Relaxed structures: Im-3m W(110) on I4/m Nb5Se4(110)

10 cells of W(110) on 3 of Nb5Se4(110), with [3-3-1] along [1-1-1]; the film is strained by +4.9% and −2.2% in the plane and −0.7% along its normal. The learned potential PET-MAD placed the film on the substrate, for up to three pairs of terminations. DFT then relaxed up to 6 Å on each side of the interface, with the rest of the substrate held and the rest of the film rigid, and the same atoms of each slab alone.

The interface (Nb30Se24W60), relaxed in r2SCAN+rVV10:
114
Lattice="-1.7221 7.0034 0 -10.3329 0 0 0 0 38.4" pbc="T T F"
Se -10.333 5.51 6.748
Se -6.889 5.51 6.748
Se -3.445 5.51 6.748
Nb -10.332 0.494 7.177
Nb -6.888 0.494 7.177
Nb -3.444 0.494 7.177
Se -8.609 2.446 7.443
Se -5.165 2.446 7.443
Se -1.721 2.446 7.443
Nb -8.609 4.702 8.691
Nb -5.165 4.702 8.691
Nb -1.721 4.702 8.691
Nb -10.332 6.944 9.161
Nb -6.888 6.944 9.161
Nb -3.443 6.944 9.161
Nb -10.333 2.243 9.543
Nb -6.888 2.243 9.543
Nb -3.444 2.243 9.543
Se -10.333 4.592 10.736
Se -6.889 4.592 10.736
Se -3.444 4.592 10.736
Nb -8.611 6.522 11.36
Nb -5.166 6.522 11.36
Nb -1.722 6.522 11.36
Se -8.611 1.567 11.487
Se -5.166 1.567 11.487
Se -1.722 1.567 11.487
Se -8.611 5.437 13.728
Se -5.166 5.437 13.728
Se -1.722 5.437 13.728
Nb -8.611 0.481 13.856
Nb -5.166 0.481 13.856
Nb -1.722 0.481 13.856
Se -10.319 2.416 14.493
Se -6.858 2.401 14.535
Se -3.476 2.411 14.48
Nb -10.279 4.766 15.623
Nb -3.527 4.757 15.623
Nb -6.87 4.79 15.674
Nb -10.341 0.045 16.053
Nb -6.894 0.043 16.143
Nb -3.446 0.034 16.088
Nb -1.765 2.308 16.482
Nb -8.578 2.352 16.544
Nb -5.129 2.282 16.571
Se -1.743 4.661 17.593
Se -5.122 4.581 17.823
Se -8.64 4.783 17.802
Se -10.365 1.801 18.304
Nb -10.596 6.599 18.431
Nb -6.639 6.594 18.443
Nb -3.445 6.609 18.362
Se -6.976 1.554 18.605
Se -3.371 1.768 18.615
W -4.955 4.519 20.657
W -2.131 5.786 20.745
W -2.894 0.216 20.773
W -10.427 1.582 20.771
W -5.302 1.63 20.774
W -7.684 3.055 20.842
W -2.55 3.078 20.813
W -10.071 4.393 20.821
W -7.97 0.193 20.871
W -7.367 5.787 20.863
W -3.896 2.356 22.937
W -3.57 5.142 22.926
W -6.63 0.932 23
W -1.48 0.917 22.953
W -9.051 2.308 22.977
W -6.308 3.733 22.952
W -1.134 3.72 22.952
W -8.726 5.103 23.005
W -11.134 6.516 22.981
W -5.966 6.533 22.977
W -8.03 0.221 25.204
W -2.865 0.233 25.188
W -10.443 1.621 25.193
W -5.27 1.634 25.192
W -7.682 3.025 25.199
W -2.521 3.029 25.183
W -10.097 4.417 25.195
W -4.926 4.432 25.182
W -7.338 5.827 25.2
W -2.178 5.822 25.187
W -6.651 0.926 27.409
W -1.485 0.926 27.409
W -9.062 2.327 27.409
W -3.896 2.327 27.409
W -6.307 3.727 27.409
W -1.141 3.727 27.409
W -8.718 5.128 27.409
W -3.552 5.128 27.409
W -11.129 6.529 27.409
W -5.963 6.529 27.409
W -8.025 0.226 29.623
W -2.858 0.226 29.623
W -10.436 1.627 29.623
W -5.269 1.627 29.623
W -7.68 3.028 29.623
W -2.514 3.028 29.623
W -10.091 4.428 29.623
W -4.925 4.428 29.623
W -7.336 5.829 29.623
W -2.17 5.829 29.623
W -6.643 0.925 31.753
W -1.476 0.925 31.753
W -9.054 2.326 31.753
W -3.888 2.326 31.753
W -6.299 3.727 31.753
W -1.132 3.727 31.753
W -8.71 5.127 31.753
W -3.543 5.127 31.753
W -11.121 6.528 31.753
W -5.954 6.528 31.753

The strained slab of Im-3m W(110) alone (W60), relaxed in r2SCAN+rVV10:
60
Lattice="-1.7221 7.0034 0 -10.3329 0 0 0 0 24" pbc="T T F"
W -8.048 0.227 6.528
W -2.882 0.227 6.528
W -10.459 1.628 6.528
W -5.293 1.628 6.528
W -7.704 3.029 6.528
W -2.537 3.029 6.528
W -10.115 4.429 6.528
W -4.948 4.429 6.528
W -7.359 5.83 6.528
W -2.193 5.83 6.528
W -6.671 0.927 8.654
W -1.505 0.927 8.655
W -9.082 2.328 8.655
W -3.916 2.327 8.655
W -6.327 3.728 8.655
W -1.16 3.728 8.655
W -8.738 5.129 8.655
W -3.571 5.129 8.655
W -11.149 6.529 8.655
W -5.982 6.529 8.655
W -8.049 0.227 10.9
W -2.883 0.227 10.9
W -10.46 1.627 10.9
W -5.294 1.627 10.9
W -7.705 3.028 10.9
W -2.538 3.028 10.9
W -10.116 4.429 10.9
W -4.949 4.429 10.9
W -7.36 5.83 10.9
W -2.194 5.829 10.9
W -6.672 0.927 13.113
W -1.506 0.927 13.113
W -9.083 2.328 13.113
W -3.917 2.328 13.113
W -6.328 3.729 13.113
W -1.161 3.729 13.113
W -8.739 5.13 13.113
W -3.572 5.13 13.113
W -11.15 6.53 13.113
W -5.984 6.53 13.113
W -8.046 0.228 15.327
W -2.879 0.228 15.327
W -10.457 1.628 15.327
W -5.29 1.628 15.327
W -7.701 3.029 15.327
W -2.535 3.029 15.327
W -10.112 4.43 15.327
W -4.946 4.43 15.327
W -7.357 5.83 15.327
W -2.191 5.83 15.327
W -6.664 0.927 17.457
W -1.497 0.927 17.457
W -9.075 2.328 17.457
W -3.909 2.328 17.457
W -6.319 3.728 17.457
W -1.153 3.728 17.457
W -8.73 5.129 17.457
W -3.564 5.129 17.457
W -11.142 6.529 17.457
W -5.975 6.529 17.457
